Relaxed point defects in Fe4Co3 (R-3m)

Each is one defect in a periodic cell, named by the atoms that it adds and removes. Nearby atoms may have rearranged, and its site needn't be the most stable one. Unless it was free, the lattice is the bulk crystal's, which may come from another functional.

Cu in place of one Fe atom (Co33CuFe43, net moment 179.8 μB), relaxed in r2SCAN:
77
Lattice="-6.0186 -5.7914 5.7184 -8.0248 2.3166 -5.7184 2.0062 -10.4246 0" pbc="T T T"
Co -6.015 -3.474 -4.907
Co -8.021 0.001 -4.904
Fe -6.014 -5.79 -4.105
Fe -8.023 -2.317 -4.105
Fe -6.015 1.16 -4.106
Fe -6.014 -8.107 -3.26
Fe -8.02 -4.631 -3.263
Fe -4.011 -4.632 -3.263
Fe -10.027 -1.155 -3.263
Fe -6.018 -1.156 -3.263
Fe -6.016 -10.423 -2.453
Fe -8.023 -6.946 -2.456
Fe -4.008 -6.946 -2.456
Fe -6.016 -3.472 -2.451
Fe -10.021 -3.47 -2.449
Fe -4.015 0.005 -2.449
Fe -8.025 -9.266 -1.618
Fe -4.006 -9.266 -1.618
Fe -10.027 -5.792 -1.613
Fe -6.015 -5.786 -1.617
Fe -2.005 -5.789 -1.614
Fe -12.034 -2.313 -1.614
Fe -8.021 -2.315 -1.612
Fe -4.011 -2.316 -1.612
Co -8.019 -11.581 -0.81
Co -10.028 -8.104 -0.812
Co -6.016 -8.105 -0.819
Co -2.005 -8.103 -0.81
Co -12.035 -4.632 -0.818
Co -8.022 -4.633 -0.811
Co -4.007 -4.631 -0.812
Co -6.018 -1.155 -0.811
Co -2.001 -1.159 -0.818
Co -12.034 -13.895 0.002
Co -10.027 -10.422 0.003
Co -6.016 -10.397 0.012
Co -2.002 -10.422 0.004
Co -8 -6.96 0.012
Co -4.031 -6.961 0.012
Co -12.031 -6.949 0.001
Co 0.003 -6.948 0.002
Co -10.027 -3.473 0.001
Co -6.016 -3.474 0.004
Co -2.005 -3.476 0.001
Co -10.027 -12.74 0.812
Co -6.015 -12.74 0.813
Co -8.046 -9.278 0.804
Co -3.985 -9.277 0.804
Co 0.003 -9.265 0.812
Co -10.027 -5.789 0.811
Co -6.014 -5.763 0.804
Co -2.002 -5.79 0.812
Co -4.01 -2.314 0.812
Fe -8.019 -11.585 1.616
Fe -4.011 -11.587 1.617
Fe 0.003 -11.58 1.613
Fe -10.032 -8.102 1.618
Cu -6.017 -8.108 1.63
Fe -1.999 -8.102 1.617
Fe -8.027 -4.629 1.617
Fe -4.003 -4.631 1.617
Fe -8.023 -13.898 2.455
Fe -6.015 -10.435 2.459
Fe -2 -10.424 2.457
Fe -8.032 -6.941 2.458
Fe -3.998 -6.942 2.457
Fe -6.015 -3.472 2.456
Fe -6.018 -12.746 3.27
Fe -2.003 -12.74 3.267
Fe -8.019 -9.264 3.258
Fe -4.011 -9.263 3.257
Fe -6.015 -5.794 3.257
Fe -6.017 -15.056 4.104
Fe -4.006 -11.579 4.106
Fe -6.015 -8.106 4.129
Co -4.011 -13.901 4.905
Co -6.015 -10.421 4.901

Cu in place of one Co atom (Co32CuFe44, net moment 179.7 μB), relaxed in r2SCAN:
77
Lattice="-6.0186 -5.7914 5.7184 -8.0248 2.3166 -5.7184 2.0062 -10.4246 0" pbc="T T T"
Cu -6.017 -8.107 -5.718
Co -6.016 -3.473 -4.905
Co -8.022 -0.036 -4.884
Fe -6.015 -5.813 -4.122
Fe -8.021 -2.317 -4.099
Fe -6.035 1.171 -4.12
Fe -8.02 -4.633 -3.262
Fe -4.011 -4.63 -3.263
Fe -10.031 -1.156 -3.259
Fe -6.013 -1.155 -3.261
Fe -6.015 -8.107 -3.227
Fe -10.027 -3.471 -2.453
Fe -6.017 -3.476 -2.457
Fe -4.011 0.006 -2.457
Fe -6.016 -10.423 -2.446
Fe -8.021 -6.949 -2.449
Fe -4.009 -6.947 -2.449
Fe -8.024 -9.266 -1.613
Fe -4.008 -9.266 -1.613
Fe -10.025 -5.79 -1.615
Fe -6.015 -5.787 -1.617
Fe -2.003 -5.789 -1.612
Fe -12.054 -2.327 -1.596
Fe -8.022 -2.316 -1.612
Fe -4.012 -2.316 -1.617
Co -8.022 -11.581 -0.811
Co -10.029 -8.107 -0.812
Co -6.015 -8.107 -0.803
Co -2.002 -8.106 -0.812
Co -12.002 -4.649 -0.829
Co -8.022 -4.631 -0.811
Co -4.009 -4.631 -0.811
Co -6.014 -1.156 -0.812
Co -2.037 -1.175 -0.832
Co -10.026 -10.422 0
Co -6.018 -10.425 0.003
Co -2.005 -10.423 0
Co -12.033 -6.952 0.002
Co -8.024 -6.946 0.002
Co -4.006 -6.95 0.001
Co 0.002 -6.944 0.001
Co -10.025 -3.473 0.002
Co -6.012 -3.471 -0.001
Co -2.004 -3.473 0.002
Co -9.995 -12.721 0.834
Co -6.016 -12.74 0.814
Co -8.022 -9.265 0.814
Co -4.009 -9.265 0.813
Co -0.029 -9.246 0.832
Co -10.028 -5.789 0.814
Co -6.016 -5.789 0.805
Co -2.002 -5.788 0.814
Co -4.008 -2.315 0.813
Fe -8.018 -11.58 1.619
Fe -4.009 -11.58 1.614
Fe 0.023 -11.569 1.598
Fe -10.029 -8.107 1.614
Fe -6.016 -8.108 1.619
Fe -2.006 -8.106 1.617
Fe -8.023 -4.63 1.615
Fe -4.006 -4.63 1.614
Fe -6.015 -3.473 2.448
Fe -8.02 -13.901 2.459
Fe -6.013 -10.42 2.46
Fe -2.003 -10.425 2.455
Fe -8.022 -6.948 2.451
Fe -4.01 -6.946 2.451
Fe -6.016 -5.789 3.229
Fe -6.018 -12.741 3.264
Fe -1.999 -12.74 3.262
Fe -8.02 -9.266 3.266
Fe -4.01 -9.263 3.264
Fe -5.996 -15.067 4.123
Fe -4.009 -11.578 4.102
Fe -6.016 -8.083 4.124
Co -4.009 -13.86 4.887
Co -6.015 -10.423 4.907
